Computed properties of Cd3PSb (Pmm2)

This crystal was built from Zn3PSb (Pmm2; itself a randomly generated crystal) by replacing Zn by Cd.

The geometry is from PBEsol (VASP, 500 eV cutoff) under symmetry constraints. Values from the machine-learned potential PET-MAD-S 1.6 follow a separate relaxation.

Computing times, on virtual CPUs of a shared server
Method | k-points | One run
PBEsol (VASP) | 9×8×6 | 4.1 min on 1 CPU
r2SCAN (VASP) | 9×8×6 | 8 min on 6 CPUs
PET-MAD-S 1.6 | n/a | under 1 s on 1 CPU
One run is the wall time to compute the 5-atom cell from scratch, at fixed geometry with those k-points, plus any analysis of its bands, orbitals and charges, which differs between methods.

The density of states is a broadened average over interpolated bands, and can be 20% or more from the value at the Fermi level itself. The formation energy's elemental references include orthorhombic P.

The crystal is orthorhombic (Pmm2). Its primitive cell in extended XYZ format, in Å:
5
Lattice="4.2977 0 0 0 4.5497 0 0 0 6.7178" pbc="T T T"
P 0 2.275 2.534
Cd 2.149 2.275 0.878
Cd 2.149 2.275 4.08
Cd 0 0 1.096
Sb 2.149 0 5.815

Formation energy (eV/atom): PBEsol gives 0.070, PET-MAD-S 1.6 gives −0.030
Volume per atom (Å³): PBEsol gives 26.27, PET-MAD-S 1.6 gives 26.91
Bulk modulus (GPa): PET-MAD-S 1.6 gives 46
Density of states at E_F (states/eV per atom): PBEsol gives 0.19

It has no band gap in PBEsol, and the states at the Fermi level are mainly Sb p and Cd s.

At 0 K, PET-MAD-S 1.6 finds no imaginary vibration in a supercell of 80 atoms. In PBEsol it is unstable against its elements.